Relaxed crystal structures

HfTi3N (C2/m), relaxed in r2SCAN:
{"group": "C2/m", "cell": {"a": 11.125, "b": 3.082, "c": 10.361, "beta": 119.1}, "sites": [["Hf", "4i", 0.1278, 0, 0.2244], ["Ti", "4i", 0.1316, 0.5, 0.4785], ["Ti", "4i", 0.118, 0, 0.7275], ["Ti", "4i", 0.1355, 0.5, 0.9749], ["N", "4i", 0.9984, 0.5, 0.2515]]}
